Relaxed structures: I4/mmm In(101) on Pm-3m NdZn(111)

7 cells of In(101) on 3 of NdZn(111), with [12-1] along [1-21]; the film is strained by +2.2% and +1.6% in the plane and −3.1% along its normal. The learned potential PET-MAD placed the film on the substrate, for up to three pairs of terminations. DFT then relaxed up to 6 Å on each side of the interface, with the rest of the substrate held and the rest of the film rigid, and the same atoms of each slab alone.

The interface (In35Nd18Zn18), relaxed in r2SCAN+rVV10:
71
Lattice="0 8.9453 0 -7.7469 -4.4727 0 0 0 38.4" pbc="T T F"
Zn -5.172 2.974 7.158
Zn -0.007 2.974 7.158
Zn -2.589 7.447 7.158
Nd -2.588 1.481 7.652
Nd -5.17 5.953 7.652
Nd -0.006 5.953 7.652
Zn -5.173 -0.01 8.759
Zn -2.59 4.463 8.759
Zn -0.008 8.935 8.759
Nd -2.588 -1.494 10.08
Nd -5.17 2.979 10.08
Nd -0.006 2.979 10.08
Zn -5.166 -2.981 10.986
Zn -2.584 1.492 10.986
Zn -0.002 5.964 10.986
Nd -5.165 0 12.191
Nd 0 0 12.191
Nd -2.582 4.473 12.191
Zn -2.582 -1.491 13.245
Zn -5.165 2.982 13.245
Zn 0 2.982 13.245
Nd -5.175 -2.971 14.175
Nd -2.59 1.497 14.192
Nd -0.008 5.975 14.202
Zn -7.743 -4.462 15.377
Zn -5.159 -0.005 15.386
Zn -2.578 4.481 15.393
Nd -5.162 2.995 16.24
Nd -7.741 -1.486 16.322
Nd -2.582 -1.487 16.315
Zn -7.687 1.534 17.308
Zn -2.632 1.541 17.311
Zn -5.163 5.925 17.281
Nd -0.125 0.062 18.585
Nd -2.428 4.572 18.646
Nd -5.188 -0.112 18.661
In -5.143 2.993 19.531
In -2.571 -1.446 20.157
In -0.008 2.952 20.188
In -5.159 5.817 20.275
In -7.591 1.571 20.366
In -2.723 1.593 20.394
In -0.16 0.087 21.986
In -5.265 -0.551 22.11
In -2.176 4.702 22.065
In -5.062 4.88 23.212
In -6.82 1.853 23.306
In -3.504 2.031 23.27
In -2.641 -1.452 23.387
In -0.135 2.907 23.439
In -7.487 -3.437 25.831
In -6.38 -0.242 25.831
In -3.06 0.397 25.831
In -5.274 2.953 25.831
In -1.954 3.592 25.831
In -4.167 6.148 25.831
In -0.847 6.787 25.831
In -6.025 -2.182 28.379
In -2.705 -1.543 28.379
In -4.918 1.013 28.379
In -1.598 1.652 28.379
In -7.132 3.568 28.379
In -3.812 4.207 28.379
In -0.491 4.846 28.379
In -4.561 -0.912 31.026
In -1.241 -0.273 31.026
In -6.774 1.644 31.026
In -3.454 2.283 31.026
In -0.134 2.922 31.026
In -5.668 4.839 31.026
In -2.348 5.478 31.026

The strained slab of I4/mmm In(101) alone (In35), relaxed in r2SCAN+rVV10:
35
Lattice="0 8.9453 0 -7.7469 -4.4727 0 0 0 24" pbc="T T F"
In -5.644 -1.961 6.734
In -2.324 -1.322 6.735
In -4.537 1.233 6.735
In -1.217 1.872 6.735
In -6.751 3.789 6.734
In -3.431 4.428 6.734
In -0.111 5.067 6.735
In -7.641 -1.46 9.381
In -4.321 -0.821 9.381
In -1.001 -0.183 9.381
In -6.534 1.734 9.381
In -3.214 2.373 9.381
In -5.428 4.929 9.381
In -2.108 5.568 9.381
In -7.372 -3.454 11.993
In -6.266 -0.259 11.993
In -2.946 0.38 11.993
In -5.159 2.936 11.993
In -1.839 3.575 11.993
In -4.052 6.131 11.993
In -0.732 6.77 11.993
In -5.91 -2.199 14.541
In -4.803 0.996 14.541
In -1.483 1.635 14.541
In -7.017 3.552 14.541
In -3.697 4.191 14.541
In -0.377 4.83 14.541
In -2.59 7.385 14.541
In -4.446 -0.929 17.188
In -1.126 -0.29 17.188
In -6.66 1.627 17.188
In -3.34 2.266 17.188
In -0.019 2.905 17.188
In -5.553 4.822 17.188
In -2.233 5.461 17.188

The interface (In35Nd18Zn18), relaxed in r2SCAN+rVV10:
71
Lattice="0 8.9453 0 -7.7469 -4.4727 0 0 0 38.4" pbc="T T F"
Nd -5.179 -0.018 7.192
Nd -2.597 4.455 7.192
Nd -0.014 8.928 7.192
Zn -5.177 2.967 8.161
Zn -0.013 2.967 8.161
Zn -2.595 7.439 8.161
Nd -2.592 1.482 9.282
Nd -5.175 5.954 9.282
Nd -0.01 5.954 9.282
Zn -5.168 -0.002 10.29
Zn -0.003 -0.002 10.29
Zn -2.586 4.47 10.29
Nd -5.167 2.979 11.449
Nd -0.003 2.979 11.449
Nd -2.585 7.452 11.449
Zn -5.165 -2.982 12.546
Zn -2.582 1.491 12.546
Zn 0 5.964 12.546
Nd -5.165 0 13.601
Nd 0 0 13.601
Nd -2.582 4.473 13.601
Zn -5.016 2.943 14.713
Zn -0.046 3.147 14.737
Zn -2.696 7.365 14.697
Nd -5.37 -3.037 15.685
Nd -2.453 1.36 15.713
Nd -7.685 1.712 15.703
Zn -2.574 4.472 16.475
Zn -5.155 0.011 16.69
Zn -0.007 0.041 17.33
Nd -2.884 7.125 17.945
Nd -4.692 2.898 18.012
Nd -0.156 3.471 18.009
Zn -5.808 -3.152 18.705
Zn -2.087 1.066 18.72
Zn -7.598 2.19 18.726
In -5.123 -0.01 19.777
In -1.687 -0.754 20.809
In -2.923 2.716 20.791
In -6.195 3.403 20.841
In -0.776 5.1 20.819
In -3.951 5.753 20.764
In -7.493 -2.53 20.861
In -3.82 -1.173 23.166
In -4.823 1.83 23.218
In -6.974 -0.662 23.302
In -1.524 1.194 23.335
In -0.332 6.937 23.348
In -2.612 4.429 23.4
In -5.845 5.133 23.354
In -5.514 -2.027 25.948
In -3.301 0.529 25.948
In -6.621 1.168 25.948
In -1.088 3.085 25.948
In -4.408 3.724 25.948
In -7.728 4.363 25.948
In -2.194 6.279 25.948
In -7.332 -2.666 28.496
In -1.798 -0.749 28.496
In -5.119 -0.11 28.496
In -2.905 2.446 28.496
In -6.225 3.085 28.496
In -0.692 5.001 28.496
In -4.012 5.64 28.496
In -3.63 -1.382 31.142
In -6.95 -0.743 31.142
In -1.417 1.174 31.142
In -4.737 1.813 31.142
In -2.524 4.369 31.142
In -5.844 5.008 31.142
In -0.31 6.925 31.142
